Relaxed structures: amorphous Ta53Nb39Zr8 oxide

A learned potential made each cell by melting and quenching, and DFT then relaxed it at 0 K.

A cell of the glass, with its volume free (Nb11O71Ta15Zr3), relaxed in r2SCAN+rVV10:
100
Lattice="11.2297 0 0 0 11.2297 0 0 0 11.2297" pbc="T T T"
Ta 10.549 1.899 0.22
O 8.918 5.922 0.194
O 2.093 8.665 0.481
O 1.357 2.987 0.604
O 3.502 6.586 0.592
O 5.082 8.954 0.762
O 9.749 9.082 0.764
O 0.065 0.295 1.046
Ta 6.077 10.781 0.998
Nb 1.611 6.637 1.067
Ta 1.72 10.344 1.293
O 8.024 10.769 1.348
O 4.039 3.651 1.371
Ta 5.822 4.255 1.378
Ta 9.204 7.154 1.549
O 11.118 7.208 1.501
O 7.522 8.031 1.622
O 5.852 6.001 1.838
O 5.581 1.123 1.855
O 10.058 2.652 1.899
O 1.39 5.037 2.043
Nb 2.288 3.437 2.213
O 3.078 10.973 2.379
O 6.966 3.362 2.511
Zr 9.926 10.376 2.517
Zr 5.848 7.989 2.601
O 0.584 9.739 2.666
O 5.716 10.024 2.891
O 9.025 5.972 2.993
O 2.108 7.283 3.079
O 1.163 2.301 3.254
Zr 4.624 0.512 3.521
O 9.222 8.824 3.504
O 9.924 0.67 3.82
O 3.709 2.359 3.769
Ta 10.553 2.42 3.779
O 2.865 4.725 3.915
O 8.892 3.419 4.117
O 4.602 7.116 4.113
O 6.574 1.362 4.179
O 5.52 4.512 4.181
O 11.157 4.463 4.436
Ta 6.988 3.21 4.47
O 6.978 7.633 4.531
Nb 2.771 6.579 4.591
Nb 9.478 5.38 4.797
Nb 3.889 3.588 5.297
O 9.875 7.064 5.334
O 7.548 5.063 5.393
Ta 5.935 6.208 5.365
Nb 8.788 8.777 5.421
O 4.891 11.2 5.513
O 7.639 10.339 5.619
O 10.88 2.351 5.771
O 5.463 2.767 5.944
O 1.319 5.941 5.931
O 4.104 5.42 5.997
O 10.3 9.763 6.042
Nb 6.548 0.558 6.076
O 7.944 2.204 6.118
O 2.271 3.231 6.248
O 2.81 7.833 6.161
Nb 0.582 4.157 6.445
O 9.828 4.532 6.589
O 6.05 6.738 7.111
O 8.33 8.089 7.096
Nb 9.457 2.407 7.288
O 9.759 0.636 7.645
Ta 1.836 7.089 7.6
Nb 10.992 10.254 7.762
O 1.284 0.073 7.899
O 6.456 0.71 7.925
O 0.598 8.435 7.895
O 0.013 3.182 8.077
O 1.121 5.245 8.192
O 6.144 9.322 8.193
O 3.871 0.73 8.404
Ta 7.058 7.728 8.528
O 8.541 3.153 8.762
O 7.989 5.864 8.904
O 2.978 7.138 9.059
Ta 5.292 10.864 9.13
Ta 2.241 1.067 9.292
O 2.55 2.996 9.388
O 3.971 9.513 9.537
O 10.318 10.1 9.465
Ta 0.925 3.924 9.775
O 8.265 8.485 9.824
O 0.453 1.761 9.891
O 5.682 7.197 9.887
Nb 8.387 4.581 10.073
O 6.945 10.551 10.365
Ta 4.104 7.904 10.534
O 10.273 3.775 10.559
O 9.166 0.907 10.732
O 1.192 5.573 10.74
Ta 8.807 10.108 10.7
O 2.245 0.088 10.842
O 4.924 0.35 10.856
O 6.769 4.09 10.953

A cell of the glass, with its volume free (Nb11O69Ta15Zr2), relaxed in r2SCAN+rVV10:
97
Lattice="11.0162 0 0 0 11.0162 0 0 0 11.0162" pbc="T T T"
O 5.397 9.571 0.199
O 7.421 7.24 0.478
Nb 0.305 2.411 0.61
O 0.222 9.43 0.864
O 9.392 0.711 0.951
Zr 2 10.528 0.975
O 0.971 4.203 1.11
O 3.257 8.877 1.243
O 6.804 1.323 1.273
O 7.575 9.828 1.315
O 9.319 5.2 1.382
O 3.319 5.22 1.521
Ta 9.552 9.911 1.568
O 1.679 1.307 1.917
Ta 8.247 6.581 2.038
Ta 6.046 10.799 2.08
O 10.423 2.785 2.249
O 9.193 8.151 2.251
O 4.154 0.233 2.498
Nb 10.701 4.651 2.657
O 5.587 8.916 2.666
O 1.123 5.801 3.09
O 6.841 5.962 3.192
Ta 3.808 8.843 3.157
O 1.935 9.768 3.229
O 2.679 3.293 3.313
Nb 2.912 5.225 3.387
O 10.091 10.373 3.413
Nb 2.847 1.468 3.586
O 3.535 7.079 3.595
O 9.547 6.213 3.683
O 7.003 10.9 3.727
O 8.926 1.584 4.385
O 10.441 3.942 4.442
O 4.553 4.837 4.513
O 1.506 0.915 4.631
O 6.923 3.267 4.843
Nb 6.456 5.053 4.823
O 4.192 9.686 4.815
Ta 0.818 9.939 4.85
Nb 8.588 10.624 4.754
O 8.537 8.744 4.983
O 4.124 1.791 5.062
O 0.013 8.222 5.069
Nb 8.934 3.189 5.249
O 2.234 5.139 5.3
O 8.275 5.243 5.514
Ta 9.526 7.023 5.462
O 10.502 10.933 5.892
O 2.055 9.702 6.179
O 5.743 6.089 6.323
Ta 3.622 5.477 6.45
O 3.48 7.384 6.507
O 8.201 0.091 6.556
O 10.683 6.075 6.677
Ta 3.934 9.214 6.667
O 5.767 8.533 6.787
Ta 4.434 1.773 6.935
O 9.535 2.594 6.862
O 8.339 7.217 7.046
O 5.172 10.991 6.999
O 4.546 3.832 7.128
O 2.8 0.99 7.444
Ta 10.181 0.858 7.628
O 6.296 2.106 7.77
Ta 6.642 7.228 7.8
O 2.434 5.383 7.93
Zr 6.942 0.049 8.072
O 1.243 8.036 8.152
O 0.638 1.652 8.304
Nb 0.717 6.351 8.26
O 6.501 5.332 8.546
O 10.537 10.146 8.478
O 7.484 9.079 8.62
O 3.837 9.342 8.582
O 8.733 1.123 8.897
O 4.193 2.191 9.011
Ta 5.683 3.701 8.992
Nb 2.442 1.377 9.362
O 10.291 7.222 9.407
O 5.733 7.731 9.553
Nb 11.005 8.895 9.759
O 1.02 5.575 10.031
O 7.028 0.063 10.105
O 4.328 4.443 10.074
O 6.967 3.071 10.247
O 1.88 9.173 10.221
Nb 3.844 8.562 10.315
O 2.037 3.006 10.353
O 3.308 6.82 10.378
Ta 7.121 8.924 10.533
O 3.322 0.219 10.55
O 0.866 0.755 10.63
O 9.771 2.761 10.639
O 9.168 9.229 10.653
Ta 8.107 1.612 10.762
Ta 2.615 4.937 10.797

A cell of the glass, with its volume free (Nb11O71Ta15Zr3), relaxed in r2SCAN+rVV10:
100
Lattice="11.4571 0 0 0 11.4571 0 0 0 11.4571" pbc="T T T"
Ta 0.377 5.213 0.466
Ta 2.07 7.907 0.483
O 4.07 10.827 0.664
Ta 0.344 11.035 0.684
O 5.608 6.909 0.938
O 0.748 9.163 0.917
O 3.182 6.255 1.073
O 10.875 1.256 1.198
O 7.982 4.651 1.224
O 3.44 8.554 1.854
O 0.867 6.858 1.979
O 8.267 1.879 2.16
O 0.169 4.441 2.212
O 10.186 10.54 2.209
O 1.552 11.385 2.202
O 4.82 4.845 2.251
Nb 4.473 10.195 2.401
O 6.184 11.069 2.373
Ta 4.65 6.928 2.563
O 4.783 1.822 2.671
Ta 10.116 1.093 2.915
Ta 8.262 3.86 2.859
O 5.569 8.676 3.045
Nb 6.722 1.167 3.272
O 2.452 3.751 3.34
O 8.51 8.559 3.311
O 9.962 3.032 3.389
Nb 4.296 3.446 3.372
O 0.559 1.843 3.634
O 6.656 3.245 3.633
Nb 1.266 7.367 3.703
O 3.071 6.944 3.849
O 3.454 10.664 3.827
Nb 0.529 3.736 3.921
O 8.75 5.346 3.884
O 0.895 9.301 3.852
Ta 10.259 9.54 3.898
O 8.514 0.345 3.988
O 5.977 6.515 3.969
Ta 1.628 0.079 4.084
O 10.69 7.663 4.345
O 11.044 11.386 4.308
Nb 7.093 8.053 4.355
O 0.654 5.761 4.527
O 2.719 1.483 4.832
O 6.304 0.79 4.99
O 4.437 3.579 5.294
Zr 10.019 6.017 5.3
O 10.688 4.04 5.444
O 6.653 9.436 5.438
O 9.42 9.852 5.5
O 1.577 3.614 5.887
O 8.148 7.034 5.931
Zr 7.851 11.147 5.935
O 1.493 10.853 5.955
Nb 3.202 2.61 6.325
O 8.583 1.534 6.657
O 4.062 0.939 6.905
O 8.176 4.539 7.248
O 10.827 5.922 7.196
O 3.449 7.729 7.18
Nb 0.217 4.263 7.278
O 6.307 11.401 7.546
O 5.678 5.873 7.645
Ta 7.478 6.281 7.602
Ta 1.329 11.397 7.685
O 8.403 10.178 7.819
O 1.604 1.794 7.87
Nb 8.503 2.721 8.038
O 6.592 8.151 8.033
O 3.984 3.112 8.085
O 10.468 3.14 8.073
O 11.071 10.908 8.241
Ta 5.092 1.379 8.423
O 6.614 2.498 8.437
Nb 4.63 7.434 8.379
O 1.633 4.471 8.475
O 2.672 10.484 8.529
Ta 6.6 9.977 8.83
O 8.979 1.193 9.317
O 8.277 6.416 9.324
Ta 9.446 10.909 9.33
O 4.839 9.174 9.373
Zr 2.448 3.074 9.698
O 3.568 1.292 9.765
O 5.452 11.404 9.789
O 8.612 3.623 9.936
O 3.956 6.42 9.874
O 7.826 10.096 10.218
Ta 3.553 10.738 10.286
O 2.785 8.968 10.641
O 6.327 5.045 10.675
Ta 8.258 5.126 10.789
O 1.17 6.594 10.874
O 10.438 10.55 10.867
O 1.687 11.425 10.871
O 0.982 3.71 11.034
O 3.761 3.834 10.998
Nb 4.614 5.473 11.344
O 10.103 5.535 11.402
